Relaxed surfaces of MoMn4C2 (C2/c)

Miller indices refer to the conventional cell with roughly a = 12.2 Å, b = 4.6 Å, c = 5.3 Å, beta = 97.5°. A slab's termination, or an adsorbate's site, needn't be the most stable one. Unless it was free, the lattice is the bulk crystal's, which may come from another functional.

A (310) slab (16 C, 32 Mn and 8 Mo atoms, net moment 9.2 μB), relaxed in r2SCAN:
56
Lattice="5.3641 0 0 -0.8248 9.4673 0 0 0 26.7476" pbc="T T F"
Mn 3.923 0.164 7.461
C 2.179 7.834 7.634
Mn 0.456 8.844 7.848
Mn 3.825 6.835 7.946
Mn 1.209 6.175 8.279
Mo 3.152 4.072 8.544
C 4.18 2.293 8.607
Mo 0.514 3.474 8.99
C 4.823 5.367 9.041
Mn 2.442 1.448 9.163
Mn 5.204 0.851 9.54
Mn 2.377 8.176 9.664
Mn -0.271 7.534 10.116
C 0.731 9.432 10.206
C 2.162 3.902 10.383
Mn 3.199 5.764 10.479
Mn 3.917 2.946 10.931
Mn 0.472 5.095 10.952
Mn 1.203 2.441 11.426
C 3.417 7.919 11.486
Mo 3.194 0.35 11.617
Mo -0.313 9.235 12.08
C 4.837 1.665 12.234
Mn 1.686 7.112 12.221
Mn 2.412 4.42 12.639
Mn 4.383 6.595 12.673
Mn -0.27 3.769 13.171
C 0.738 5.648 13.25
C 2.152 0.148 13.498
Mn 3.16 2.028 13.577
Mn 0.478 1.376 14.109
Mn 3.046 8.67 14.074
C 3.417 4.132 14.514
Mn 0.379 8.152 14.527
Mo 2.378 6.029 14.668
Mo -0.304 5.447 15.131
Mn 1.687 3.356 15.322
C 4.012 7.345 15.261
Mn 2.418 0.701 15.796
Mn 4.337 2.851 15.816
Mn 5.055 0.033 16.269
C 0.728 1.895 16.365
C 1.334 5.832 16.542
Mn 2.336 7.73 16.631
Mn -0.312 7.088 17.083
Mn 3.049 4.946 17.208
Mn 0.448 4.348 17.584
C 3.431 0.429 17.707
Mo 2.376 2.323 17.757
C 4.074 3.504 18.141
Mo 5.101 1.725 18.204
Mn 0.856 9.089 18.468
Mn 3.604 8.429 18.801
Mn 1.609 6.42 18.899
C -0.114 7.43 19.114
Mn 4.331 5.632 19.286

A (11-1) slab (16 C, 32 Mn and 8 Mo atoms, net moment 6.1 μB), relaxed in r2SCAN:
56
Lattice="6.5385 0 0 2.495 6.8064 0 0 0 27.8637" pbc="T T F"
Mn 7.408 4.543 7.41
Mn 5.855 6.679 7.435
Mn 2.69 2.614 7.741
C 6.792 2.636 7.798
Mo 0.823 0.634 8.05
C 7.997 6.388 8.033
Mn 5.139 4.142 8.526
Mn 5.075 1.543 8.618
Mo 2.755 5.016 9.246
C 4.605 6.119 9.201
C 3.593 2.998 9.585
Mn 7.248 2.989 9.659
Mn 6.875 5.826 9.783
Mn 2.793 1.107 9.977
Mn 6.684 0.566 10.803
Mn 5.105 2.68 11.044
Mn 4.683 5.54 11.224
C 8.471 5.473 11.188
Mo 2.709 3.459 11.549
C 7.38 2.344 11.565
Mn 4.44 0.176 12.187
Mn 6.882 4.338 12.161
Mo 2.078 1.034 12.782
C 3.942 2.156 12.822
Mn 2.571 5.778 13.089
C 5.354 5.811 13.128
Mn 6.215 1.839 13.297
Mn 4.621 3.943 13.508
Mn 1.975 3.386 14.356
Mn 6.92 5.49 14.566
C 1.243 1.517 14.736
Mn 4.026 1.551 14.774
C 2.655 5.173 15.042
Mo 4.519 6.294 15.082
Mn 6.2 0.346 15.677
Mn 6.254 2.99 15.702
Mo 3.888 3.87 16.315
C 5.755 4.985 16.298
Mn 1.914 1.789 16.64
C 4.664 1.856 16.675
Mn 8.03 4.649 16.819
Mn 6.451 6.763 17.061
Mn 3.803 6.221 17.887
Mn 6.261 1.503 18.08
Mn 5.887 4.339 18.204
C 3.004 4.331 18.278
Mo 3.842 2.313 18.617
C 1.992 1.21 18.663
Mn 8.06 5.786 19.246
Mn 1.458 3.187 19.338
C 5.139 0.941 19.831
Mo 5.774 6.694 19.814
Mn 3.906 4.715 20.123
C 6.343 4.693 20.065
Mn 0.742 0.65 20.428
Mn 5.727 2.785 20.454

A (311) slab (20 C, 40 Mn and 10 Mo atoms, net moment 8.6 μB), relaxed in r2SCAN:
70
Lattice="7.2493 0 0 -2.9393 8.4696 0 0 0 27.18" pbc="T T F"
Mn 3.485 8.282 7.299
C 4.136 6.412 7.823
Mn 2.363 5.621 7.859
C 0.393 6.032 7.987
Mn 5.248 2.146 8.142
Mo 0.1 4.003 8.145
Mn -1.31 7.172 8.059
Mn 1.125 7.836 8.74
Mn 4.726 4.745 8.802
Mo 2.569 2.835 8.852
Mn 0.429 1.171 9.037
C 2.455 0.74 9.098
C 5.752 0.533 9.426
Mn 3.683 7.048 9.717
C 0.926 3.646 10.01
Mn 0.02 5.669 9.983
C 4.171 3.344 10.227
Mn -1.006 3.13 10.497
Mo 4.067 1.232 10.564
Mn -1.015 7.959 10.628
Mn 2.615 4.728 10.664
Mn 1.46 2.192 11.375
Mn 5.083 5.324 11.402
Mo 6.572 0.429 11.483
Mn 1.489 7.033 11.58
C 3.489 6.756 11.806
C -0.435 6.494 11.997
Mn 0.45 4.489 12.231
Mn 4.036 3.088 12.39
C 4.884 1.134 12.628
C 0.975 0.902 12.853
Mn 2.991 0.543 13.011
Mo -2.116 7.222 13.149
Mn 2.996 5.417 13.24
Mn -0.668 2.298 13.262
Mn 1.855 2.774 13.918
Mn 2.501 8.124 13.94
Mo 0.364 6.32 14.031
Mn 5.445 4.529 14.169
C 0.213 4.17 14.327
C 3.552 3.938 14.552
Mn 4.401 1.984 14.789
Mn 0.737 0.583 14.949
C -1.317 7.048 15.183
C 2.008 6.785 15.374
Mn 4.008 6.508 15.6
Mo 1.865 4.642 15.697
Mn -0.273 2.88 15.805
Mn 0.414 8.218 15.778
Mn 5.821 0.343 16.516
Mo 4.369 3.84 16.616
Mn -0.737 5.582 16.552
Mn 2.193 1.942 16.683
C 4.265 1.728 16.953
C 0.261 1.426 17.17
Mn -1.772 7.873 17.197
Mn 1.814 6.493 17.463
C 2.684 4.538 17.754
Mn 0.758 3.901 18.143
C -1.268 4.332 18.082
Mo 5.868 2.237 18.328
Mn 3.711 0.326 18.378
Mn 4.372 5.706 18.44
Mo 1.087 1.069 19.035
Mn 3.189 2.926 19.038
Mn -0.442 6.37 19.121
C -2.145 7.51 19.193
Mn 3.134 7.92 19.321
C 1.361 7.13 19.357
Mn 2.012 5.259 19.881
